Relaxed structures from a DFT study of a Si dangling bond (backed by two Ge and one O) near the interface of HfO2/SiO2 on Si0.75Ge0.25(001) strained to Si

They can include metastable forms and reference structures, such as a clean host or a free molecule. Learned potentials proposed many of the starting structures, and made any amorphous part.

A reaction's end (Ge22H6Hf33NO130Si100, net moment 1 μB), relaxed in r2SCAN:
292
Lattice="10.8885 0 0 0 10.8885 0 1.0626 -0.3853 38.1647" pbc="T T T"
O 2.832 2.787 0.084
O 8.314 8.132 0.119
Si 4.033 3.892 0.222
Si 9.46 9.289 0.201
Si 1.589 1.765 0.338
Si 2.01 7.169 0.284
Si 7.227 6.962 0.42
Si 7.487 1.826 0.484
Si 9.133 3.588 0.479
Si 0.23 8.177 1.505
Ge 5.551 8.224 1.514
Ge 2.738 0.095 1.629
Si 8.499 0.078 1.629
Si 5.657 2.797 1.606
Si 3.061 5.571 1.608
Ge 0.055 2.783 1.769
Ge 8.318 5.389 1.762
Si 4.268 1.402 2.937
Ge 6.972 9.635 2.915
Ge 1.55 4.26 2.974
Si 9.803 6.819 2.967
Si 1.47 9.541 3.008
Si 6.894 4.11 3.139
Si 4.33 6.87 3.063
Si 9.746 1.32 3.175
Ge 8.366 8.196 4.321
Si 5.593 0.065 4.358
Si 8.323 2.736 4.431
Ge 2.915 2.786 4.352
Si 0.194 5.535 4.436
Si 2.897 8.226 4.365
Si 0.22 -0.012 4.494
Si 5.629 5.525 4.488
Si 1.571 1.407 5.797
Si 6.954 1.386 5.75
Si 9.718 4.123 5.774
Si 4.243 4.157 5.777
Si 1.557 6.88 5.756
Si 7.023 6.863 5.811
Si 9.696 9.548 5.776
Si 4.267 9.579 5.761
Ge 8.324 0.03 7.147
Ge 5.592 2.752 7.131
Si 2.948 0.076 7.158
Si 11.079 2.762 7.159
Ge 2.889 5.514 7.169
Si 8.392 5.504 7.161
Si 5.638 8.224 7.16
Ge 11.045 8.177 7.159
Si 9.716 1.398 8.524
Si 1.525 4.133 8.55
Ge 6.981 4.148 8.532
Si 4.3 6.852 8.547
Ge 1.548 9.598 8.532
Si 4.274 1.404 8.579
Si 9.706 6.826 8.595
Si 6.982 9.56 8.568
Si 11.018 0.029 9.908
Si 5.666 0.058 9.934
Ge 8.339 2.729 9.947
Si 2.929 2.82 9.901
Si 5.616 5.495 9.943
Si 11.075 5.475 9.949
Si 8.341 8.209 9.943
Ge 2.941 8.207 9.953
Si 1.534 1.421 11.133
Si 9.683 4.139 11.287
Si 1.543 6.833 11.326
Si 6.968 6.853 11.29
Si 4.35 9.59 11.291
Si 6.982 1.369 11.396
Si 4.292 4.139 11.357
Si 9.677 9.569 11.352
Ge 2.935 0.132 12.513
Ge 11.038 2.683 12.549
Ge 8.315 5.498 12.699
Si 2.957 5.557 12.704
Si 11.076 8.204 12.683
Si 8.317 0 12.799
Si 5.641 2.755 12.764
Ge 5.662 8.214 12.75
Ge 1.546 4.094 13.89
Si 1.626 9.617 13.88
Si 9.751 1.339 14.069
Si 4.268 1.352 14.079
Si 9.726 6.87 14.083
Si 6.966 4.121 14.167
Si 4.219 6.929 14.19
Ge 7.017 9.544 14.354
Si 2.623 2.522 15.237
Si 10.9 5.231 15.239
Si 0.527 0.195 15.306
Si 8.693 2.986 15.328
Si 3.239 8.787 15.356
Si 5.034 10.437 15.404
Si 5.822 5.775 15.456
Si 8.236 7.852 15.634
O 1.55 1.396 15.749
O 9.798 4.121 15.807
O 7.043 6.771 15.893
H 0.779 5.84 16.346
O 3.056 3.318 16.585
O 8.16 2.207 16.666
O 11.169 10.263 16.713
H 5.271 -0.018 16.812
O 2.452 8.661 16.825
O 5.106 5.42 16.879
O 8.882 8.084 17.133
Si 1.256 9.376 17.683
Si 2.584 3.39 18.129
O 6.461 3.555 18.061
Si 7.848 2.724 18.168
O 1.058 3.983 18.238
O 10.022 5.917 18.171
Si 5.304 4.662 18.284
Si 9.773 7.507 18.37
O 11.202 8.263 18.386
O 9.216 3.474 18.659
O 2.676 1.911 18.752
O 3.816 4.231 18.802
Si 10.493 4.495 18.815
O 1.949 10.274 18.839
O 7.447 1.504 19.127
O 5.942 5.585 19.456
Si 2.058 0.764 19.688
O 8.993 7.744 19.802
O 11.445 1.283 20.056
O 6.661 10.075 20.147
Si 7.525 0.551 20.417
O 10.722 4.735 20.387
O 9.12 0.258 20.608
O 2.921 0.571 21.036
Si 6.384 5.19 20.967
Si 10.383 1.033 21.223
O 7.828 4.531 21.237
Si 9.191 7.992 21.396
Hf 5.996 8.799 21.475
O 5.282 4.155 21.596
O 6.382 6.66 21.677
O 7.066 1.216 21.808
O 3.248 5.753 21.827
O 10.364 8.951 21.756
Hf 9.712 4.462 21.994
O 10.025 2.416 22.069
O 4.147 8.226 22.05
O 9.317 6.579 22.247
O 7.852 8.573 22.225
O 2.851 3.136 22.328
O 1.548 7.693 22.316
Si 3.887 4.361 22.353
O 11.04 0.278 22.501
Si 3.011 7.18 22.535
O 5.389 10.274 22.74
Hf 3.146 1.028 22.946
O 11.29 4.809 23.31
Hf 0.692 9.23 23.291
Hf 7.578 6.632 23.5
O 2.584 9.951 23.453
Hf 6.577 0.845 23.698
O 4.899 1.95 23.748
O 1.59 1.807 23.896
O 3.838 4.594 24.012
O 6.468 5.001 23.983
Hf 10.434 1.534 24.124
O 8.857 4.858 24.115
O 8.407 1.974 24.171
O 3.343 7.2 24.211
O 5.877 7.608 24.21
Hf 1.845 3.822 24.335
Hf 4.437 9.188 24.291
O 11.461 7.822 24.825
Hf 10.428 6.027 24.896
O 10.637 10.595 24.9
O 8.728 7.445 24.954
Hf 5.037 5.914 25.149
O 6.222 10.139 25.054
O 3.717 0.325 25.226
Hf 7.501 3.599 25.176
O 10.999 3.065 25.422
O 1.378 5.472 25.629
O 6.578 1.663 25.708
Hf 4.54 2.188 25.884
O 2.716 3.003 26.061
O 5.585 4.002 26.095
Hf 2.155 7.307 26.173
O 3.716 8.762 26.194
O 6.7 6.26 26.488
O 3.758 6.013 26.673
O 8.604 9.759 26.687
O 9.79 5.985 26.771
Hf 6.819 -0.258 26.92
Hf 8.298 7.575 26.949
O 1.459 0.764 27.017
O 1.282 9.109 27.034
Hf 10.523 10.409 26.954
O 7.995 3.744 27.069
Hf 3.023 10.461 27.071
O 9.927 1.441 27.196
Hf 0.941 2.704 27.319
O 4.692 0.879 27.518
O 6.494 8.804 27.722
Hf 6.51 4.903 28.056
O 1.942 6.889 28.233
O 9.974 7.934 28.185
O 7.268 1.12 28.352
O 10.391 3.901 28.362
Hf 8.878 2.484 28.539
O 2.243 3.778 28.482
O 4.905 3.655 28.62
Hf 3.378 5.461 28.657
O 8.025 6.157 28.711
Hf 9.958 5.843 28.912
O 5.224 6.376 29.012
O 2.78 9.698 29.032
O 10.623 10.323 29.039
Hf 0.836 8.5 29.14
Hf 5.599 1.865 29.365
O 0.926 1.855 29.513
O 7.301 3.455 29.567
Hf 5.766 8.315 29.557
O 5.413 10.47 29.822
O 3.731 1.49 30.062
O 11.074 6.924 30.276
O 9.277 1.865 30.436
Hf 2.362 2.956 30.361
O 2.906 5.101 30.544
O 7.391 8.185 30.523
Hf 10.902 0.478 30.749
Hf 3.612 10.343 30.687
O 9.539 4.654 30.89
O 0.926 9.351 31.049
O 4.421 8.461 31.072
O 5.855 2.487 31.4
Hf 7.933 3.221 31.556
O 1.945 0.847 31.766
O 1.061 3.674 31.811
Si 10.581 4.487 32.105
Si 7.724 8.379 32.091
O 3.508 3.373 32.23
O 7.077 4.903 32.245
Hf 11.18 7.851 32.3
O 9.884 0.08 32.446
O 2.408 7.198 32.414
O 9.188 7.826 32.354
O 7.469 9.925 32.469
Hf 2.517 5.174 32.625
Si 4.833 2.586 32.672
O 7.801 1.682 32.791
O 11.237 5.796 32.776
O 6.527 7.559 32.915
O 3.208 9.824 32.861
O 4.26 1.104 33.045
Si 8.406 0.223 33.081
O 4.729 5.938 33.141
Si 2.747 0.462 33.152
O 9.757 3.555 33.193
Hf 4.057 7.949 33.158
Si 6.38 5.916 33.256
O 5.437 3.31 34.005
O 11.193 8.684 34.102
O 1.924 0.754 34.473
O 2.404 5.168 34.592
O 8.242 0.038 34.708
O 7.177 5.806 34.685
Si 9.982 3.404 34.854
O 3.312 7.606 34.961
O 11.502 2.856 35.203
O 8.781 2.49 35.399
O 9.66 4.893 35.377
O 9.224 7.454 35.399
O 3.478 2.529 35.48
Si 5.103 2.791 35.531
Si 10.731 8.115 35.53
Si 1.951 1.94 35.587
Si 8.506 6.016 35.62
Si 2.381 6.429 35.603
Si 7.793 1.23 35.707
O 6.184 1.561 35.667
O 11.757 6.925 35.916
H 6.886 8.747 35.917
H 6.09 7.302 36.024
N 6.035 8.291 36.229
O 5.429 3.797 36.775
O 10.79 9.206 36.763
O 1.851 1.262 37.054
O 2.873 5.927 37.071
O 7.93 5.899 37.133
O 8.117 0.764 37.21
H 10.691 3.66 37.331
H 5.473 10.223 37.713
Si 5.438 8.746 37.777
O 3.95 8.094 37.978

A reaction's end (Ge22H6Hf33NO130Si100, net moment 1 μB), relaxed in r2SCAN:
292
Lattice="10.8885 0 0 0 10.8885 0 1.0626 -0.3853 38.1647" pbc="T T T"
O 2.855 2.746 0.029
O 8.285 8.158 0.08
Si 4.05 3.857 0.231
Si 9.477 9.27 0.206
Si 1.587 1.765 0.325
Si 1.976 7.029 0.333
Si 7.228 6.968 0.403
Si 7.502 1.796 0.506
Si 9.134 3.543 0.493
Si 4.026 9.327 0.485
Si 0.229 8.125 1.5
Ge 2.798 0.096 1.575
Si 8.53 0.053 1.625
Si 5.679 2.777 1.596
Si 3.069 5.486 1.646
Ge 8.308 5.375 1.726
Ge 5.638 8.134 1.686
Ge 0.065 2.748 1.766
Si 4.308 1.391 2.947
Ge 1.556 4.199 3.007
Si 9.803 6.778 2.964
Si 1.507 9.502 2.976
Ge 7.048 9.624 2.988
Si 6.909 4.088 3.128
Si 4.32 6.784 3.132
Si 9.769 1.285 3.175
Ge 8.414 8.148 4.349
Si 5.615 0.041 4.368
Ge 2.935 2.731 4.359
Si 8.343 2.706 4.386
Si 0.196 5.501 4.431
Si 2.907 8.194 4.355
Si 5.654 5.47 4.506
Si 0.264 10.841 4.456
Si 6.983 1.372 5.736
Si 1.564 6.85 5.744
Si 1.59 1.36 5.796
Si 4.264 4.104 5.778
Si 9.723 4.082 5.761
Si 7.039 6.828 5.817
Si 4.281 9.543 5.754
Si 9.752 9.515 5.766
Si 2.967 0.039 7.15
Ge 8.359 0.001 7.114
Si 0.205 2.725 7.136
Ge 5.615 2.712 7.128
Ge 2.908 5.479 7.144
Si 5.654 8.189 7.146
Si 8.41 5.468 7.15
Ge 11.072 8.143 7.159
Si 9.736 1.366 8.507
Si 1.54 4.1 8.526
Ge 6.999 4.118 8.524
Si 4.316 6.817 8.528
Si 7.008 9.534 8.539
Ge 1.572 9.564 8.529
Si 4.294 1.367 8.569
Si 9.722 6.793 8.581
Si 5.692 0.025 9.913
Si 11.035 0 9.891
Ge 8.359 2.696 9.929
Si 2.946 2.789 9.878
Si 11.095 5.443 9.929
Si 5.63 5.467 9.925
Ge 2.964 8.17 9.94
Si 8.359 8.18 9.92
Si 1.552 1.393 11.114
Si 4.307 4.109 11.337
Si 9.702 4.109 11.267
Si 1.56 6.801 11.31
Si 6.983 6.827 11.269
Si 9.693 9.54 11.333
Si 4.374 9.558 11.271
Si 7.001 1.339 11.378
Ge 2.957 0.103 12.49
Ge 11.055 2.655 12.529
Si 5.658 2.726 12.742
Si 2.974 5.527 12.687
Ge 8.333 5.472 12.674
Ge 5.681 8.185 12.733
Si 11.093 8.176 12.663
Si 8.335 -0.028 12.781
Ge 1.561 4.067 13.873
Si 1.642 9.591 13.859
Si 4.285 1.326 14.06
Si 9.766 1.315 14.051
Si 6.982 4.098 14.141
Si 9.741 6.845 14.064
Si 4.234 6.903 14.172
Ge 7.032 9.519 14.335
Si 2.638 2.495 15.217
Si 10.914 5.206 15.219
Si 0.543 0.171 15.284
Si 8.707 2.966 15.305
Si 3.254 8.763 15.337
Si 5.839 5.75 15.432
Si 5.049 10.412 15.385
Si 8.248 7.828 15.613
O 1.568 1.368 15.737
O 9.812 4.097 15.795
O 7.059 6.744 15.882
H 0.79 5.816 16.328
O 8.166 2.194 16.646
O 3.067 3.293 16.569
O 11.181 10.239 16.694
H 5.284 -0.045 16.795
O 2.468 8.64 16.812
O 5.122 5.392 16.858
O 8.892 8.065 17.116
Si 1.268 9.354 17.662
Si 7.859 2.704 18.147
Si 2.592 3.371 18.109
O 6.469 3.532 18.065
O 1.066 3.964 18.226
O 10.029 5.9 18.16
Si 5.311 4.642 18.265
Si 9.783 7.491 18.35
O 11.214 8.244 18.373
O 9.224 3.455 18.649
O 2.681 1.896 18.741
O 3.822 4.213 18.785
Si 10.501 4.477 18.795
O 1.954 10.255 18.824
O 7.467 1.478 19.104
O 5.94 5.57 19.441
Si 2.057 0.745 19.666
O 9.004 7.73 19.788
O 11.442 1.264 20.037
O 6.662 10.061 20.134
Si 7.528 0.537 20.399
O 10.725 4.717 20.372
O 9.119 0.238 20.614
O 2.914 0.558 21.023
Si 6.378 5.174 20.95
Si 10.387 1.019 21.208
O 7.823 4.521 21.233
Si 9.191 7.978 21.38
Hf 5.993 8.783 21.453
O 5.277 4.141 21.585
O 6.371 6.643 21.665
O 7.058 1.211 21.786
O 3.245 5.744 21.819
O 10.354 8.943 21.757
Hf 9.712 4.451 21.973
O 10.027 2.402 22.056
O 4.144 8.217 22.052
O 9.317 6.566 22.235
O 7.845 8.553 22.206
O 2.84 3.129 22.316
Si 3.882 4.349 22.34
O 1.543 7.684 22.308
O 11.054 0.271 22.488
Si 3.006 7.169 22.528
O 5.394 10.257 22.722
Hf 3.133 1.02 22.927
O 11.284 4.801 23.299
Hf 0.689 9.222 23.281
O 2.583 9.943 23.444
Hf 7.571 6.616 23.48
Hf 6.57 0.838 23.672
O 4.889 1.938 23.728
O 1.586 1.803 23.892
O 3.835 4.58 24.002
O 6.461 4.988 23.976
Hf 10.429 1.529 24.104
O 8.851 4.849 24.106
O 8.401 1.966 24.156
O 3.337 7.186 24.204
O 5.873 7.594 24.201
Hf 1.839 3.816 24.323
Hf 4.436 9.175 24.272
O 11.455 7.816 24.817
Hf 10.422 6.019 24.881
O 8.72 7.436 24.937
O 10.63 10.592 24.887
O 6.214 10.134 25.037
Hf 5.03 5.905 25.139
O 3.708 0.322 25.216
Hf 7.498 3.59 25.164
O 10.99 3.059 25.411
O 1.37 5.466 25.621
O 6.57 1.657 25.691
Hf 4.531 2.183 25.863
O 2.708 3 26.055
O 5.581 3.995 26.09
Hf 2.148 7.302 26.163
O 3.707 8.757 26.18
O 6.691 6.258 26.48
O 3.75 6.005 26.666
O 8.599 9.754 26.672
O 9.78 5.981 26.759
Hf 6.818 -0.254 26.895
Hf 8.292 7.569 26.928
Hf 10.518 10.407 26.939
O 1.449 0.762 27.008
O 1.273 9.106 27.023
O 7.988 3.74 27.06
Hf 3.015 10.46 27.052
O 9.917 1.438 27.188
Hf 0.931 2.702 27.304
O 4.682 0.885 27.506
O 6.484 8.809 27.7
Hf 6.501 4.901 28.043
O 1.934 6.888 28.227
O 9.966 7.928 28.173
O 7.256 1.12 28.338
O 10.381 3.898 28.355
Hf 8.868 2.48 28.529
O 2.229 3.775 28.478
O 4.894 3.663 28.617
Hf 3.371 5.456 28.649
O 8.015 6.156 28.703
Hf 9.947 5.84 28.9
O 5.215 6.379 29.001
O 2.76 9.707 29.02
O 10.609 10.319 29.028
Hf 0.822 8.496 29.13
Hf 5.589 1.869 29.349
O 0.91 1.852 29.512
Hf 5.76 8.318 29.525
O 7.288 3.451 29.556
O 5.401 10.472 29.812
O 3.72 1.495 30.048
O 11.056 6.92 30.269
O 9.26 1.858 30.429
Hf 2.345 2.952 30.355
O 2.894 5.096 30.541
O 7.374 8.206 30.511
Hf 10.885 0.472 30.739
Hf 3.597 10.353 30.665
O 9.53 4.642 30.893
O 4.39 8.451 31.026
O 0.901 9.343 31.043
O 5.842 2.488 31.392
Hf 7.918 3.223 31.544
O 1.942 0.833 31.752
O 1.043 3.664 31.816
Si 10.563 4.481 32.115
Si 7.7 8.395 32.08
O 3.492 3.358 32.233
O 7.074 4.915 32.219
Hf 11.147 7.85 32.294
O 9.867 0.084 32.441
O 2.375 7.191 32.42
O 9.155 7.825 32.353
O 7.448 9.939 32.472
Hf 2.495 5.157 32.615
Si 4.827 2.581 32.67
O 7.79 1.695 32.795
O 11.222 5.791 32.782
O 6.485 7.582 32.895
O 3.213 9.817 32.85
O 4.257 1.096 33.041
Si 8.393 0.235 33.08
Si 2.742 0.454 33.139
O 4.723 5.923 33.074
Hf 4.05 7.922 33.065
O 9.74 3.568 33.217
Si 6.371 5.925 33.229
O 5.445 3.293 34.005
O 11.178 8.729 34.072
O 1.918 0.758 34.458
O 2.477 5.21 34.574
O 7.185 5.844 34.643
O 8.224 0.048 34.709
Si 9.968 3.422 34.878
O 3.489 7.623 34.985
O 11.496 2.868 35.195
O 8.77 2.496 35.422
O 9.631 4.902 35.416
O 9.266 7.46 35.388
O 3.469 2.534 35.46
Si 5.093 2.792 35.534
Si 10.766 8.14 35.512
Si 1.941 1.943 35.578
Si 8.488 6.053 35.609
Si 2.48 6.462 35.596
Si 7.792 1.237 35.721
O 6.153 1.52 35.678
O 11.855 6.992 35.838
H 5.233 8.95 36.269
H 5.668 10.489 36.736
O 5.446 3.781 36.775
O 10.821 9.203 36.765
H 6.77 9.281 36.814
N 5.78 9.493 36.945
O 1.855 1.246 37.033
O 2.861 5.879 37.064
O 7.849 5.997 37.099
O 8.068 0.728 37.221
H 10.697 3.606 37.341
O 4.019 7.891 38.026

A reaction's end (Ge22H6Hf33NO130Si100, net moment 1 μB), relaxed in r2SCAN:
292
Lattice="10.8885 0 0 0 10.8885 0 1.0626 -0.3853 38.1647" pbc="T T T"
O 2.867 2.768 0.083
O 8.33 8.127 0.14
Si 4.079 3.858 0.233
Si 9.506 9.253 0.208
Si 1.61 1.759 0.345
Si 2.088 7.07 0.264
Si 7.204 6.99 0.411
Si 7.533 1.792 0.483
Si 9.161 3.571 0.48
Ge 2.885 0.006 1.451
Si 0.31 8.131 1.474
Si 8.543 0.037 1.635
Si 5.713 2.761 1.606
Si 3.115 5.511 1.64
Ge 8.324 5.386 1.741
Ge 5.599 8.141 1.697
Ge 0.08 2.77 1.778
Si 4.332 1.327 2.891
Si 9.861 6.779 2.94
Si 1.588 9.507 2.934
Ge 1.598 4.209 2.991
Ge 7.054 9.59 2.969
Si 6.95 4.07 3.141
Si 9.8 1.278 3.172
Si 4.372 6.763 3.152
Ge 2.974 2.701 4.325
Ge 8.46 8.139 4.346
Si 5.649 0.023 4.366
Si 8.38 2.69 4.432
Si 0.236 5.494 4.433
Si 2.945 8.179 4.371
Si 0.313 10.822 4.443
Si 5.69 5.429 4.543
Si 1.628 1.349 5.788
Si 7.005 1.347 5.754
Si 4.29 4.058 5.787
Si 9.769 4.079 5.776
Si 1.597 6.839 5.758
Si 7.085 6.812 5.819
Si 4.322 9.53 5.763
Si 9.796 9.506 5.768
Ge 8.396 -0.018 7.128
Si 3.001 0.024 7.16
Si 0.247 2.712 7.151
Ge 5.645 2.686 7.156
Ge 2.939 5.454 7.153
Si 8.446 5.453 7.173
Ge 0.218 8.13 7.178
Si 5.695 8.176 7.16
Si 9.772 1.352 8.52
Si 1.576 4.083 8.546
Ge 7.032 4.1 8.54
Si 4.352 6.796 8.537
Ge 1.607 9.551 8.544
Si 4.324 1.343 8.594
Si 9.758 6.78 8.602
Si 7.047 9.515 8.558
Si 5.725 0.002 9.935
Si 11.07 -0.016 9.911
Ge 8.392 2.679 9.948
Si 2.979 2.772 9.903
Si 5.664 5.449 9.944
Si 8.393 8.163 9.946
Si 11.129 5.425 9.95
Ge 2.998 8.152 9.953
Si 1.583 1.377 11.137
Si 9.733 4.092 11.288
Si 1.595 6.785 11.327
Si 7.015 6.808 11.291
Si 4.406 9.538 11.291
Si 7.033 1.322 11.397
Si 4.34 4.093 11.359
Si 9.728 9.524 11.354
Ge 2.989 0.084 12.511
Ge 11.085 2.638 12.553
Si 3.006 5.512 12.707
Ge 8.363 5.452 12.698
Si 11.127 8.158 12.683
Si 8.366 -0.045 12.802
Si 5.691 2.709 12.764
Ge 5.711 8.167 12.755
Ge 1.591 4.052 13.892
Si 1.674 9.573 13.88
Si 4.316 1.31 14.082
Si 9.795 1.298 14.073
Si 9.772 6.827 14.083
Si 7.011 4.08 14.167
Si 4.263 6.889 14.193
Ge 7.062 9.502 14.354
Si 2.667 2.48 15.239
Si 10.945 5.189 15.241
Si 0.572 0.153 15.304
Si 8.737 2.946 15.331
Si 3.283 8.748 15.363
Si 5.081 10.396 15.407
Si 5.865 5.735 15.455
Si 8.279 7.811 15.632
O 1.597 1.35 15.748
O 9.844 4.079 15.809
O 7.091 6.726 15.894
H 0.824 5.799 16.348
O 3.089 3.28 16.587
O 8.199 2.172 16.67
O 11.21 10.222 16.711
H 5.32 -0.06 16.815
O 2.497 8.628 16.834
O 5.137 5.389 16.875
O 8.923 8.054 17.13
Si 1.296 9.341 17.687
Si 2.615 3.358 18.131
O 6.496 3.532 18.052
Si 7.88 2.696 18.168
O 1.09 3.953 18.243
O 10.054 5.887 18.169
Si 5.335 4.633 18.281
Si 9.808 7.476 18.37
O 11.241 8.228 18.389
O 9.247 3.445 18.663
O 2.703 1.881 18.757
O 3.848 4.199 18.8
Si 10.524 4.467 18.817
O 1.978 10.245 18.845
O 7.467 1.482 19.13
O 5.967 5.558 19.453
Si 2.08 0.736 19.693
O 9.024 7.719 19.799
O 0.577 1.256 20.055
O 6.677 10.056 20.149
Si 7.543 0.531 20.421
O 10.746 4.713 20.39
O 9.138 0.238 20.611
O 2.938 0.549 21.045
Si 6.399 5.171 20.969
Si 10.402 1.014 21.222
O 7.844 4.514 21.244
Si 9.21 7.973 21.393
Hf 6.01 8.783 21.478
O 5.295 4.14 21.599
O 6.394 6.643 21.674
O 7.083 1.198 21.811
O 3.262 5.739 21.828
O 10.378 8.938 21.755
Hf 9.73 4.446 21.994
O 4.158 8.213 22.046
O 10.042 2.399 22.066
O 9.336 6.563 22.247
O 7.869 8.552 22.219
O 2.863 3.122 22.33
O 1.559 7.679 22.317
Si 3.899 4.347 22.355
O 11.058 0.264 22.504
Si 3.023 7.167 22.534
O 5.406 10.258 22.744
Hf 3.156 1.016 22.954
O 11.302 4.796 23.312
Hf 0.704 9.216 23.292
Hf 7.592 6.618 23.497
O 2.596 9.936 23.457
Hf 6.589 0.832 23.701
O 4.912 1.939 23.748
O 1.6 1.797 23.9
O 3.85 4.581 24.014
O 6.479 4.991 23.985
Hf 10.444 1.523 24.123
O 8.869 4.846 24.116
O 8.417 1.964 24.171
O 3.356 7.189 24.21
O 5.889 7.598 24.204
Hf 1.855 3.811 24.339
Hf 4.448 9.175 24.292
O 11.469 7.811 24.826
Hf 10.437 6.015 24.899
O 10.643 10.585 24.9
O 8.736 7.434 24.953
Hf 5.048 5.906 25.148
O 6.226 10.13 25.061
O 3.723 0.32 25.224
Hf 7.511 3.589 25.177
O 11.007 3.055 25.423
O 1.387 5.463 25.631
O 6.589 1.655 25.711
Hf 4.55 2.181 25.886
O 2.725 2.993 26.064
O 5.595 3.995 26.096
Hf 2.163 7.3 26.174
O 3.723 8.754 26.193
O 6.704 6.257 26.49
O 3.766 6.006 26.671
O 8.607 9.752 26.687
O 9.797 5.978 26.773
Hf 6.823 -0.265 26.927
Hf 8.303 7.569 26.95
O 1.462 0.757 27.016
O 1.288 9.103 27.033
Hf 10.527 10.402 26.954
O 8.002 3.741 27.07
Hf 3.028 10.456 27.068
O 9.93 1.435 27.199
Hf 0.945 2.697 27.322
O 4.697 0.873 27.519
O 6.501 8.799 27.734
Hf 6.515 4.899 28.057
O 1.946 6.883 28.232
O 9.981 7.93 28.181
O 7.271 1.115 28.359
O 10.396 3.897 28.366
Hf 8.882 2.48 28.54
O 2.248 3.771 28.482
O 4.91 3.65 28.62
Hf 3.384 5.453 28.652
O 8.032 6.154 28.711
Hf 9.964 5.84 28.913
O 5.226 6.372 29.014
O 2.786 9.692 29.029
O 10.626 10.317 29.039
Hf 0.843 8.497 29.14
Hf 5.601 1.859 29.37
O 0.931 1.85 29.51
O 7.305 3.456 29.567
Hf 5.763 8.31 29.566
O 5.409 10.466 29.827
O 3.732 1.487 30.067
O 11.074 6.928 30.278
O 9.284 1.868 30.436
Hf 2.362 2.954 30.365
O 2.906 5.098 30.539
O 7.381 8.174 30.538
Hf 10.903 0.478 30.746
Hf 3.605 10.338 30.689
O 9.542 4.658 30.896
O 0.939 9.354 31.048
O 4.416 8.463 31.083
O 5.858 2.487 31.402
Hf 7.933 3.238 31.556
O 1.944 0.859 31.771
O 1.061 3.68 31.811
Si 10.584 4.496 32.113
Si 7.713 8.391 32.105
O 3.512 3.374 32.228
O 7.066 4.921 32.231
Hf 11.174 7.86 32.302
O 9.888 0.076 32.441
O 2.403 7.209 32.421
O 9.181 7.845 32.369
O 7.463 9.944 32.459
Hf 2.526 5.183 32.614
Si 4.838 2.591 32.674
O 7.816 1.697 32.788
O 11.24 5.808 32.777
O 6.509 7.581 32.933
O 3.193 9.832 32.874
Si 8.41 0.233 33.074
O 4.263 1.11 33.057
O 4.717 5.942 33.114
Si 2.746 0.476 33.154
O 9.757 3.582 33.211
Hf 4.044 7.957 33.176
Si 6.368 5.929 33.251
O 5.449 3.315 34.005
O 11.22 8.675 34.111
O 1.934 0.775 34.484
O 2.398 5.106 34.579
O 8.256 0.048 34.698
O 7.17 5.811 34.669
Si 9.974 3.427 34.871
O 3.332 7.521 34.975
O 11.499 2.875 35.21
O 8.782 2.495 35.406
O 9.625 4.901 35.419
O 9.236 7.456 35.398
O 3.494 2.539 35.488
Si 5.119 2.805 35.533
Si 10.75 8.086 35.53
Si 1.955 1.971 35.594
Si 8.473 6.043 35.621
Si 2.384 6.35 35.607
Si 7.81 1.225 35.707
O 6.188 1.552 35.664
H 4.814 -0.085 35.89
O 11.768 6.883 35.902
H 3.332 10.028 35.986
N 4.318 9.977 36.201
O 5.467 3.786 36.787
O 10.844 9.169 36.771
O 1.856 1.289 37.059
O 2.844 5.819 37.076
O 7.87 5.968 37.127
O 8.131 0.758 37.208
H 10.733 3.627 37.334
H 6.304 9.344 37.584
Si 4.83 9.33 37.712
O 4.171 7.851 37.898
